Relaxed structures from a DFT study of interstitial H near the interface of SiO2 on the polar faces of 4H-SiC

They can include metastable forms and reference structures, such as a clean host or a free molecule. Learned potentials proposed many of the starting structures, and made any amorphous part.

A periodic cell (C91H9O63Si120, net moment 1 μB), relaxed in r2SCAN:
283
Lattice="11.0972 0 0 -0.4268 11.089 0 -0.8096 0.6209 25.9901" pbc="T T T"
Si 0.566 3.714 0.358
C 4.049 4.66 0.526
C 4.912 1.64 0.643
C 1.883 2.402 0.593
C 10.819 0.142 0.737
C 9.928 3.056 0.668
C 6.14 6.872 0.706
C 3.152 7.639 0.659
C 8.255 9.042 0.702
C 2.286 10.585 0.738
C 7.908 1.028 0.78
C 7.008 3.899 0.799
C 1.064 5.457 0.805
C 9.206 6.047 0.777
C 0.16 8.315 0.816
C 5.278 9.825 0.782
Si 3.598 2.924 1.21
Si 1.423 0.713 1.336
Si 5.725 5.142 1.31
Si 2.782 5.886 1.282
Si 7.857 7.319 1.319
Si 4.862 8.1 1.339
Si 1.873 8.844 1.349
Si 7.004 10.323 1.291
Si 6.564 2.185 1.375
Si 8.729 4.323 1.375
Si 9.963 9.528 1.369
Si 4.006 11.055 1.353
Si 9.617 1.401 1.462
Si -0.222 6.602 1.455
C 3.602 2.916 3.145
C 1.452 0.701 3.227
C 5.721 5.131 3.21
C 2.783 5.877 3.194
C 7.875 7.329 3.216
C 4.873 8.092 3.225
C 1.893 8.828 3.237
C 7.017 10.324 3.201
C 4.016 11.053 3.236
C 9.586 1.417 3.306
C 6.573 2.169 3.254
C 8.727 4.37 3.252
C -0.238 6.607 3.305
C 9.985 9.55 3.253
C 0.617 3.65 3.453
Si 3.166 1.2 3.845
Si 5.294 3.406 3.847
Si 2.356 4.156 3.829
Si 6.588 8.583 3.835
Si 6.152 0.443 3.865
Si 0.191 1.907 3.907
Si 8.286 2.653 3.889
Si 10.418 4.887 3.894
Si 7.434 5.609 3.851
Si 4.462 6.368 3.861
Si 1.489 7.095 3.869
Si 9.57 7.832 3.889
Si 3.597 9.325 3.869
Si 0.606 10.054 3.868
Si 8.712 10.778 3.889
C 5.3 3.397 5.749
C 7.436 5.611 5.747
C 6.586 8.579 5.738
C 6.158 0.431 5.757
C 3.172 1.19 5.754
C 0.188 1.909 5.796
C 8.288 2.649 5.771
C 2.342 4.143 5.752
C 10.428 4.873 5.784
C 4.457 6.364 5.755
C 1.485 7.093 5.761
C 9.574 7.831 5.773
C 3.6 9.319 5.764
C 0.613 10.051 5.768
C 8.714 10.777 5.773
Si 1.472 0.685 6.404
Si 9.567 1.412 6.389
Si 6.576 2.153 6.38
Si 3.605 2.906 6.395
Si 0.63 3.645 6.38
Si 8.716 4.377 6.38
Si 5.726 5.126 6.372
Si 2.759 5.865 6.394
Si -0.227 6.602 6.38
Si 7.858 7.343 6.369
Si 4.882 8.087 6.383
Si 1.899 8.818 6.393
Si 10.001 9.554 6.398
Si 7.007 10.293 6.395
Si 4.026 11.042 6.393
C 7.856 7.345 8.245
C 1.472 0.686 8.295
C 9.57 1.406 8.263
C 6.575 2.141 8.265
C 3.607 2.898 8.294
C 0.637 3.642 8.262
C 8.723 4.371 8.258
C 5.723 5.124 8.255
C 2.753 5.857 8.29
C -0.221 6.598 8.256
C 4.882 8.081 8.276
C 1.899 8.814 8.284
C 10.005 9.552 8.284
C 7.009 10.294 8.289
C 4.027 11.036 8.291
Si 6.987 3.87 8.849
Si 9.155 6.127 8.837
Si 7.868 0.931 8.922
Si 4.877 1.665 8.947
Si 1.902 2.415 8.932
Si 10.033 3.12 8.859
Si 4.028 4.622 8.927
Si 1.046 5.36 8.918
Si 6.158 6.845 8.899
Si 3.182 7.582 8.925
Si 0.191 8.317 8.909
Si 8.291 9.06 8.909
Si 5.303 9.8 8.929
Si 2.324 10.538 8.923
Si -0.671 11.281 8.915
C 10.046 3.105 10.721
C 6.98 3.857 10.7
C 9.156 6.128 10.686
C 7.873 0.932 10.834
C 1.902 2.419 10.839
C 4.033 4.619 10.835
C 1.046 5.353 10.829
C 6.161 6.84 10.796
C 3.187 7.579 10.831
C 0.188 8.307 10.8
C 8.291 9.055 10.804
C 5.305 9.796 10.834
C 2.32 10.535 10.811
C -0.673 11.285 10.809
C 4.876 1.66 10.876
Si 8.727 4.363 11.118
Si 1.467 0.685 11.423
Si 5.766 5.101 11.403
Si -0.263 6.571 11.409
Si 7.877 7.309 11.4
Si 1.891 8.81 11.43
Si 10.008 9.553 11.409
Si 7.017 10.288 11.45
Si 9.582 1.435 11.466
Si 6.601 2.172 11.464
Si 3.596 2.909 11.51
Si 0.598 3.631 11.468
Si 2.759 5.854 11.465
Si 4.897 8.071 11.474
Si 4.015 11.008 11.488
C 8.735 4.343 12.842
C 1.472 0.683 13.281
C 5.812 5.085 13.283
C -0.289 6.539 13.31
C 7.897 7.276 13.297
C 1.874 8.803 13.306
C 10.011 9.565 13.279
C 7.019 10.282 13.338
C 9.58 1.457 13.449
C 6.615 2.179 13.399
C 0.561 3.631 13.424
C 2.78 5.866 13.372
C 4.915 8.061 13.417
C 4.013 10.986 13.407
C 3.58 2.924 13.474
Si 7.632 5.444 13.815
Si 8.351 2.884 13.902
Si 10.191 4.799 13.869
Si 4.552 6.304 13.937
Si 1.416 7.078 13.91
Si 9.593 7.82 13.861
Si 0.613 10.049 13.9
Si 8.725 10.781 13.949
Si 6.164 0.425 13.968
Si 3.158 1.15 13.98
Si 0.223 1.878 14.012
Si 5.344 3.416 13.977
Si 2.247 4.198 14.048
Si 6.659 8.53 13.977
Si 3.553 9.222 14.044
C 8.715 4.415 15.167
H 1.252 7.153 15.356
O 9.538 7.947 15.492
O 0.665 10.21 15.548
O 6.044 0.394 15.582
O 2.953 1.023 15.614
O 5.509 3.624 15.61
O 4.798 6.169 15.567
O 6.986 8.561 15.611
O 8.728 10.517 15.583
O 0.43 1.66 15.675
O 2.006 4.474 15.665
O 3.329 8.947 15.663
Si 8.484 9.004 16.149
Si 1.527 0.538 16.244
H 8.695 4.455 16.253
Si 5.195 4.919 16.533
Si 6.232 0.695 17.14
H 10.409 1.717 17.1
Si 2.408 5.132 17.097
O 2.438 6.746 17.091
Si 3.084 8.236 17.117
O 7.451 1.741 17.287
O 3.89 4.58 17.425
O 6.29 5.277 17.661
O 8.758 8.93 17.716
O 4.898 1.386 17.756
O 4.548 8.149 17.786
O 1.204 11.477 17.846
O 10.011 1.464 17.945
O 6.113 10.355 17.854
O 2.098 9.089 18.076
O 1.506 4.569 18.312
Si 8.601 2.091 18.368
O 8.717 3.712 18.5
Si 5.594 9.028 18.633
O 8.956 6.424 18.664
Si 8.399 7.929 18.93
Si 1.474 10.297 18.956
Si 4.585 2.175 19.139
O 6.786 8.019 19.05
O 3.027 2.577 19.234
Si 5.907 5.003 19.255
O 5.531 3.439 19.381
Si 8.719 5.021 19.457
Si 1.911 3.668 19.611
O 8.143 1.368 19.747
O 0.08 9.953 19.694
H 4.854 5.881 19.753
O 4.862 9.536 19.967
O 0.56 2.917 20.098
O 7.257 5.189 20.134
O 2.509 10.651 20.173
O 4.974 1.141 20.311
O 9.071 8.49 20.274
O 9.836 4.792 20.596
Si 4.061 10.736 20.668
O 2.462 4.617 20.839
Si 10.091 9.604 20.841
Si 8.666 1.089 21.247
Si -0.478 3.504 21.204
O 9.226 10.891 21.307
O 9.56 2.385 21.652
O 1.023 6.617 21.764
Si 1.659 5.169 22.145
O -0.27 8.925 22.123
O 7.349 0.886 22.189
O 4.513 10.616 22.22
O 0.465 4.083 22.393
Si 0.129 7.509 22.776
Si 5.612 11.496 23.043
O 9.883 6.641 23.134
O 2.507 5.438 23.504
O 5.208 1.57 23.759
O 8.271 4.383 23.979
O 1.062 7.75 24.108
O 2.67 1.515 24.331
O 9.512 2.003 24.261
O 4.117 3.694 24.261
Si 9.359 5.608 24.264
O 5.046 5.999 24.308
O 3.876 8.178 24.292
O 6.666 8.221 24.313
O 2.199 10.023 24.292
O 8.699 10.349 24.335
O 6.138 10.635 24.294
O -0.052 11.387 24.301
Si 3.66 5.169 24.618
Si 4.096 2.182 24.739
O -0.449 4.724 24.742
Si 5.278 7.518 24.832
Si 2.357 8.495 24.786
Si 7.296 9.666 24.842
Si 1.45 11.31 24.879
Si 9.559 11.659 24.862
Si 8.509 3.082 24.962
O 8.685 6.655 25.331
O 7.223 2.096 25.352
H 1.265 2.781 25.524
H 6.214 4.51 25.694
H -0.675 8.869 25.711
H 4.445 10.447 25.678
H 0.319 6.454 25.765

A periodic cell (C91H9O63Si120, net moment 1 μB), relaxed in r2SCAN:
283
Lattice="11.0972 0 0 -0.4268 11.089 0 -0.8096 0.6209 25.9901" pbc="T T T"
C 4.045 4.642 0.512
C 4.915 1.632 0.646
C 3.148 7.627 0.643
C 1.871 2.384 0.742
C 9.962 3.06 0.747
C 6.137 6.864 0.702
C 8.257 9.034 0.7
C 2.294 10.56 0.747
C 10.824 0.131 0.755
C 7.922 1.025 0.764
C 7.009 3.889 0.787
C 9.192 6.055 0.799
C 0.162 8.305 0.807
C 5.28 9.814 0.781
C 1.032 5.364 0.982
Si 3.607 2.902 1.232
Si 2.767 5.869 1.228
Si 0.582 3.611 1.301
Si 5.722 5.132 1.303
Si 7.848 7.318 1.33
Si 4.857 8.088 1.337
Si 1.874 8.823 1.35
Si 7.008 10.317 1.284
Si 1.438 0.67 1.372
Si 6.57 2.175 1.364
Si 8.718 4.32 1.388
Si -0.23 6.599 1.445
Si 9.964 9.515 1.373
Si 4.01 11.043 1.358
Si 9.606 1.379 1.488
C 6.576 2.158 3.246
C 3.606 2.904 3.16
C 0.601 3.614 3.229
C 5.719 5.118 3.203
C 2.771 5.859 3.175
C 7.868 7.321 3.222
C 4.868 8.078 3.222
C 1.892 8.813 3.236
C 7.018 10.314 3.197
C 4.018 11.04 3.238
C 1.453 0.675 3.253
C 9.586 1.4 3.324
C 8.723 4.364 3.26
C -0.24 6.594 3.307
C 9.984 9.534 3.256
Si 5.294 3.395 3.848
Si 2.323 4.133 3.815
Si 6.582 8.574 3.835
Si 6.154 0.433 3.863
Si 3.169 1.185 3.853
Si 0.197 1.91 3.907
Si 8.285 2.642 3.89
Si 10.438 4.852 3.882
Si 7.431 5.6 3.854
Si 4.452 6.351 3.85
Si 1.488 7.079 3.862
Si 9.567 7.817 3.893
Si 3.594 9.312 3.868
Si 0.604 10.035 3.879
Si 8.713 10.762 3.896
C 5.301 3.388 5.749
C 2.331 4.129 5.733
C 7.435 5.602 5.748
C 4.453 6.351 5.748
C 6.582 8.57 5.738
C 6.158 0.422 5.756
C 3.173 1.178 5.758
C 0.19 1.905 5.788
C 8.286 2.639 5.771
C 10.435 4.855 5.767
C 1.485 7.081 5.757
C 9.572 7.818 5.776
C 3.598 9.309 5.764
C 0.611 10.036 5.775
C 8.714 10.764 5.778
Si 1.47 0.676 6.402
Si 9.57 1.403 6.386
Si 6.575 2.144 6.38
Si 3.601 2.899 6.388
Si 0.63 3.634 6.381
Si 8.721 4.367 6.374
Si 5.725 5.117 6.37
Si 2.755 5.849 6.385
Si -0.227 6.585 6.373
Si 7.856 7.333 6.369
Si 4.878 8.075 6.38
Si 1.898 8.805 6.394
Si 10 9.54 6.402
Si 7.006 10.284 6.396
Si 4.026 11.032 6.393
C 7.855 7.338 8.245
C 1.471 0.677 8.294
C 9.571 1.399 8.261
C 6.575 2.133 8.265
C 3.606 2.892 8.289
C 0.637 3.634 8.262
C 8.725 4.364 8.254
C 5.722 5.117 8.253
C 2.753 5.847 8.285
C -0.221 6.588 8.252
C 4.881 8.072 8.274
C 1.9 8.804 8.285
C 10.004 9.543 8.287
C 7.008 10.286 8.29
C 4.027 11.028 8.291
Si 6.987 3.864 8.846
Si 9.156 6.12 8.835
Si 7.868 0.924 8.92
Si 4.876 1.659 8.943
Si 1.902 2.408 8.929
Si 10.033 3.113 8.856
Si 4.027 4.614 8.923
Si 1.046 5.352 8.915
Si 6.158 6.838 8.897
Si 3.182 7.573 8.922
Si 0.19 8.307 8.907
Si 8.29 9.052 8.909
Si 5.302 9.792 8.928
Si 2.324 10.53 8.921
Si -0.671 11.273 8.914
C 10.046 3.1 10.72
C 6.981 3.853 10.698
C 9.156 6.124 10.685
C 7.874 0.927 10.833
C 1.902 2.414 10.838
C 4.033 4.614 10.832
C 1.046 5.348 10.827
C 6.161 6.835 10.796
C 3.188 7.574 10.829
C 0.188 8.301 10.8
C 8.291 9.05 10.806
C 5.305 9.79 10.834
C 2.321 10.53 10.811
C -0.673 11.28 10.808
C 4.876 1.656 10.874
Si 8.728 4.359 11.115
Si 1.467 0.68 11.42
Si 5.766 5.097 11.4
Si -0.262 6.566 11.407
Si 7.877 7.304 11.4
Si 1.891 8.805 11.429
Si 10.009 9.548 11.408
Si 7.017 10.284 11.449
Si 9.582 1.431 11.463
Si 6.601 2.168 11.46
Si 3.597 2.905 11.506
Si 0.599 3.626 11.465
Si 2.76 5.85 11.462
Si 4.897 8.066 11.472
Si 4.016 11.003 11.486
C 8.735 4.341 12.84
C 1.473 0.681 13.28
C 5.812 5.083 13.283
C -0.288 6.537 13.311
C 7.897 7.274 13.298
C 1.875 8.8 13.306
C 10.013 9.562 13.28
C 7.019 10.281 13.338
C 9.581 1.456 13.446
C 6.616 2.178 13.397
C 0.562 3.629 13.422
C 2.781 5.863 13.369
C 4.916 8.059 13.417
C 4.015 10.984 13.408
C 3.581 2.922 13.47
Si 7.633 5.442 13.814
Si 8.352 2.882 13.898
Si 10.192 4.797 13.867
Si 4.552 6.303 13.935
Si 1.417 7.076 13.908
Si 9.593 7.818 13.862
Si 0.615 10.048 13.9
Si 8.726 10.78 13.946
Si 6.166 0.426 13.969
Si 3.16 1.15 13.974
Si 0.222 1.877 14.008
Si 5.344 3.415 13.975
Si 2.248 4.197 14.044
Si 6.659 8.529 13.977
Si 3.554 9.22 14.042
C 8.716 4.411 15.165
H 1.257 7.149 15.355
O 9.537 7.948 15.494
O 0.67 10.213 15.549
O 6.056 0.408 15.586
O 2.957 1.03 15.609
O 5.507 3.626 15.61
O 4.794 6.169 15.567
O 6.986 8.565 15.613
O 8.73 10.521 15.581
O 0.428 1.661 15.673
O 2.01 4.477 15.663
O 3.331 8.95 15.664
Si 8.485 9.009 16.146
Si 1.531 0.545 16.236
H 8.696 4.452 16.251
Si 5.194 4.92 16.533
Si 6.232 0.72 17.143
H 10.406 1.717 17.109
Si 2.409 5.138 17.091
O 2.441 6.753 17.099
Si 3.085 8.246 17.119
O 7.454 1.764 17.302
O 3.889 4.585 17.429
O 4.897 1.425 17.747
O 6.291 5.283 17.66
O 8.758 8.949 17.715
O 4.547 8.166 17.795
O 1.218 11.499 17.839
O 6.1 10.383 17.871
O 10.013 1.487 17.964
O 2.096 9.102 18.076
O 1.498 4.57 18.302
Si 8.604 2.122 18.378
O 8.736 3.744 18.506
Si 5.59 9.048 18.643
O 8.966 6.455 18.685
Si 8.401 7.96 18.939
Si 1.479 10.319 18.949
Si 4.586 2.197 19.139
O 6.788 8.042 19.055
O 3.026 2.596 19.256
Si 5.91 5.023 19.256
O 5.525 3.463 19.397
Si 8.725 5.049 19.467
Si 1.908 3.69 19.608
H 4.861 5.909 19.749
O 0.074 9.997 19.671
O 8.141 1.427 19.769
O 4.862 9.544 19.985
O 0.567 2.947 20.134
O 7.259 5.207 20.137
O 2.511 10.669 20.169
O 4.985 1.152 20.296
O 9.071 8.537 20.278
O 9.84 4.821 20.616
Si 4.062 10.755 20.671
O 2.446 4.666 20.822
Si 10.094 9.656 20.828
Si -0.485 3.531 21.221
Si 8.659 1.128 21.265
O 9.228 10.939 21.3
O 9.559 2.421 21.688
O 0.983 6.654 21.764
Si 1.676 5.237 22.129
O -0.239 9 22.102
O 7.347 0.919 22.21
O 4.507 10.658 22.226
O 0.476 4.123 22.426
Si 0.109 7.581 22.775
O 9.812 6.783 23.108
Si 5.61 11.52 23.063
O 2.526 5.487 23.48
O 5.216 1.585 23.807
O 8.409 4.428 24.035
H 0.046 4.475 24
O 1.052 7.797 24.094
O 4.075 3.693 24.235
O 9.659 2.073 24.302
Si 9.393 5.743 24.285
O 5.059 5.991 24.308
O 3.875 8.16 24.281
O 6.664 8.229 24.307
O 2.247 10.043 24.3
O 8.678 10.402 24.333
O 6.127 10.634 24.298
O -0.044 11.332 24.317
O 2.642 1.534 24.35
Si 3.662 5.175 24.614
O -0.3 5.027 24.732
Si 4.073 2.192 24.752
Si 5.282 7.515 24.828
Si 2.361 8.504 24.777
Si 7.295 9.676 24.841
Si 1.458 11.305 24.893
Si 9.582 11.675 24.881
Si 8.641 3.129 25.025
O 7.35 2.104 25.348
O 8.685 6.726 25.359
H 1.012 2.977 25.637
H 6.225 4.499 25.682
H -0.668 8.867 25.703
H 4.441 10.44 25.678

A periodic cell (C91H9O63Si120, charge -1), relaxed in r2SCAN:
283
Lattice="11.0972 0 0 -0.4268 11.089 0 -0.8096 0.6209 25.9901" pbc="T T T"
C 4.039 4.652 0.519
C 4.916 1.638 0.655
C 6.138 6.872 0.714
C 3.145 7.636 0.652
C 8.258 9.042 0.711
C 10.821 0.143 0.762
C 7.92 1.032 0.781
C 1.865 2.405 0.753
C 9.961 3.074 0.753
C 7.005 3.9 0.802
C 9.198 6.059 0.81
C 0.161 8.312 0.82
C 5.279 9.82 0.794
C 2.29 10.576 0.756
C 1.018 5.389 0.869
Si 3.6 2.918 1.231
Si 2.687 5.862 1.208
Si 0.599 3.696 1.282
Si 5.709 5.139 1.309
Si 7.858 7.317 1.335
Si 4.848 8.089 1.344
Si 7.007 10.324 1.293
Si 1.435 0.695 1.374
Si 6.569 2.186 1.373
Si 8.72 4.331 1.396
Si -0.177 6.563 1.429
Si 1.87 8.829 1.35
Si 9.971 9.519 1.378
Si 4.008 11.051 1.363
Si 9.611 1.4 1.492
C 3.605 2.914 3.167
C 0.598 3.621 3.237
C 5.72 5.128 3.215
C 2.783 5.871 3.187
C 7.868 7.33 3.231
C 4.869 8.086 3.233
C 1.891 8.821 3.243
C 7.018 10.322 3.208
C 4.017 11.048 3.247
C 1.451 0.685 3.26
C 9.585 1.409 3.333
C 6.574 2.166 3.258
C 8.723 4.371 3.273
C -0.248 6.607 3.315
C 9.983 9.544 3.265
Si 5.291 3.406 3.85
Si 2.317 4.151 3.808
Si 6.582 8.579 3.837
Si 6.153 0.441 3.866
Si 3.167 1.197 3.852
Si 0.198 1.929 3.906
Si 8.286 2.652 3.893
Si 10.445 4.865 3.878
Si 7.432 5.607 3.856
Si 4.446 6.356 3.855
Si 1.485 7.077 3.854
Si 9.573 7.82 3.893
Si 3.592 9.317 3.868
Si 0.605 10.043 3.878
Si 8.715 10.772 3.897
C 2.331 4.137 5.74
C 6.583 8.578 5.745
C 6.158 0.43 5.764
C 3.173 1.186 5.764
C 0.19 1.91 5.797
C 8.287 2.646 5.78
C 5.301 3.397 5.757
C 10.435 4.862 5.775
C 7.436 5.61 5.756
C 4.458 6.36 5.761
C 1.485 7.089 5.762
C 9.57 7.828 5.785
C 3.599 9.316 5.77
C 0.611 10.044 5.781
C 8.714 10.772 5.785
Si 1.469 0.683 6.4
Si 9.572 1.411 6.386
Si 6.576 2.152 6.38
Si 3.599 2.908 6.386
Si 0.63 3.642 6.378
Si 8.724 4.376 6.373
Si 5.726 5.126 6.372
Si 2.756 5.857 6.381
Si -0.226 6.593 6.369
Si 7.857 7.342 6.369
Si 4.88 8.081 6.38
Si 1.897 8.81 6.391
Si 9.999 9.547 6.401
Si 7.007 10.291 6.396
Si 4.025 11.039 6.391
C 1.472 0.683 8.3
C 9.571 1.405 8.267
C 6.575 2.139 8.27
C 3.607 2.898 8.294
C 0.637 3.64 8.267
C 8.725 4.37 8.26
C 5.724 5.122 8.261
C 2.753 5.854 8.29
C -0.22 6.595 8.256
C 7.855 7.344 8.252
C 4.882 8.079 8.281
C 1.9 8.811 8.29
C 10.005 9.55 8.293
C 7.009 10.293 8.295
C 4.027 11.034 8.296
Si 6.989 3.869 8.847
Si 9.157 6.125 8.834
Si 7.869 0.93 8.92
Si 4.877 1.665 8.941
Si 1.903 2.414 8.928
Si 10.034 3.119 8.856
Si 4.028 4.62 8.922
Si 1.046 5.359 8.913
Si 6.158 6.843 8.897
Si 3.182 7.579 8.92
Si 0.191 8.313 8.906
Si 8.291 9.058 8.909
Si 5.303 9.798 8.927
Si 2.324 10.536 8.92
Si -0.67 11.28 8.914
C 10.047 3.104 10.724
C 6.982 3.857 10.703
C 9.158 6.128 10.688
C 7.875 0.932 10.837
C 1.904 2.419 10.841
C 4.035 4.619 10.835
C 1.048 5.352 10.83
C 6.162 6.839 10.799
C 3.189 7.579 10.832
C 0.189 8.306 10.803
C 8.293 9.054 10.809
C 5.306 9.795 10.837
C 2.322 10.535 10.814
C -0.672 11.284 10.812
C 4.877 1.66 10.877
Si 8.729 4.363 11.115
Si 1.468 0.685 11.42
Si 5.768 5.101 11.399
Si -0.261 6.57 11.405
Si 7.878 7.308 11.398
Si 1.893 8.809 11.428
Si 10.01 9.552 11.407
Si 7.019 10.287 11.448
Si 9.584 1.435 11.463
Si 6.602 2.172 11.46
Si 3.599 2.909 11.504
Si 0.6 3.631 11.463
Si 2.761 5.854 11.46
Si 4.898 8.07 11.47
Si 4.017 11.008 11.483
C 8.737 4.344 12.842
C 1.474 0.684 13.282
C 5.814 5.086 13.284
C -0.287 6.54 13.311
C 7.899 7.277 13.299
C 1.877 8.804 13.307
C 10.014 9.565 13.282
C 7.022 10.283 13.339
C 6.617 2.18 13.401
C 0.564 3.632 13.424
C 2.783 5.867 13.369
C 4.917 8.063 13.418
C 4.016 10.988 13.407
C 9.582 1.458 13.452
C 3.583 2.925 13.471
Si 7.635 5.445 13.814
Si 8.354 2.885 13.9
Si 10.194 4.8 13.867
Si 4.554 6.306 13.932
Si 1.419 7.079 13.906
Si 9.595 7.82 13.86
Si 0.616 10.05 13.9
Si 8.727 10.782 13.948
Si 6.167 0.426 13.965
Si 3.162 1.153 13.975
Si 0.224 1.88 14.01
Si 5.346 3.417 13.975
Si 2.252 4.199 14.039
Si 6.661 8.531 13.975
Si 3.557 9.225 14.04
C 8.717 4.415 15.167
H 1.256 7.153 15.353
O 9.54 7.947 15.493
O 0.671 10.214 15.55
O 6.052 0.391 15.582
O 2.959 1.031 15.611
O 5.507 3.629 15.611
O 4.8 6.176 15.565
O 6.987 8.562 15.612
O 8.73 10.518 15.584
O 0.431 1.663 15.676
O 2.018 4.48 15.657
O 3.338 8.959 15.665
Si 8.485 9.004 16.146
Si 1.533 0.545 16.238
H 8.697 4.455 16.253
Si 5.2 4.927 16.53
Si 6.237 0.699 17.137
H 10.406 1.703 17.108
Si 2.415 5.146 17.082
O 2.444 6.76 17.088
Si 3.091 8.25 17.116
O 7.455 1.747 17.287
O 3.895 4.598 17.427
O 4.902 1.397 17.744
O 6.298 5.287 17.657
O 8.757 8.933 17.714
O 4.551 8.16 17.794
O 1.218 11.493 17.841
O 6.115 10.365 17.863
O 10.007 1.458 17.956
O 2.103 9.102 18.076
O 1.499 4.577 18.283
Si 8.6 2.095 18.373
O 8.728 3.718 18.496
Si 5.596 9.038 18.644
O 8.961 6.429 18.665
Si 8.405 7.936 18.933
Si 1.479 10.314 18.954
Si 4.591 2.184 19.128
O 6.791 8.028 19.058
O 3.036 2.595 19.218
Si 5.918 5.01 19.252
O 5.54 3.447 19.37
Si 8.73 5.025 19.456
Si 1.915 3.684 19.581
O 0.074 9.983 19.67
O 8.131 1.392 19.756
H 4.867 5.889 19.753
O 4.864 9.546 19.977
O 0.57 2.916 20.06
O 7.267 5.189 20.132
O 2.513 10.664 20.171
O 4.978 1.151 20.297
O 9.089 8.495 20.268
O 9.852 4.787 20.591
Si 4.064 10.752 20.678
O 2.451 4.654 20.794
Si -0.997 9.62 20.831
Si -0.467 3.484 21.169
Si 8.654 1.093 21.255
O 9.21 10.894 21.286
O 9.578 2.379 21.645
O 0.957 6.601 21.765
Si 1.681 5.198 22.123
O -0.229 8.964 22.093
O 7.343 0.906 22.199
O 4.514 10.649 22.225
O 0.517 4.035 22.357
Si 0.116 7.548 22.792
Si 5.611 11.516 23.073
O 9.816 6.78 23.15
O 2.537 5.451 23.46
O 5.208 1.581 23.798
H -0.107 4.29 23.821
O 8.338 4.432 24.046
O 1.094 7.792 24.067
O 4.106 3.699 24.249
O 9.619 2.072 24.292
Si 9.399 5.704 24.312
O 5.041 6.008 24.31
O 3.886 8.195 24.292
O 6.665 8.237 24.316
O 2.232 10.055 24.307
O 8.681 10.406 24.339
O 6.133 10.639 24.305
O -0.048 11.364 24.32
O 2.647 1.544 24.354
O -0.339 4.845 24.589
Si 3.655 5.174 24.629
Si 4.079 2.198 24.763
Si 5.279 7.525 24.843
Si 2.365 8.517 24.792
Si 10.002 0.601 24.891
Si 7.301 9.678 24.856
Si 1.453 11.321 24.904
Si 8.623 3.144 25.035
O 7.333 2.11 25.364
O 8.655 6.689 25.365
H 1.005 3.013 25.648
H 6.224 4.51 25.698
H -0.667 8.866 25.716
H 4.44 10.444 25.691
